Relaxed structures from a DFT study of gaseous SiH3F; name: fluorosilane

They can include metastable forms and fragments. An ion may have rearranged or come apart. Learned potentials proposed many of the starting structures.

The cation of SiH3F (1 F, 3 H and 1 Si atoms, charge +1, doublet), relaxed in ωB97X-D3(BJ):
5
pbc="F F F"
Si 0.167 -0.053 0.794
H 0.279 -0.955 -0.978
H 0.118 -0.25 -1.256
H 0.819 1.262 0.541
F -1.383 -0.004 0.899
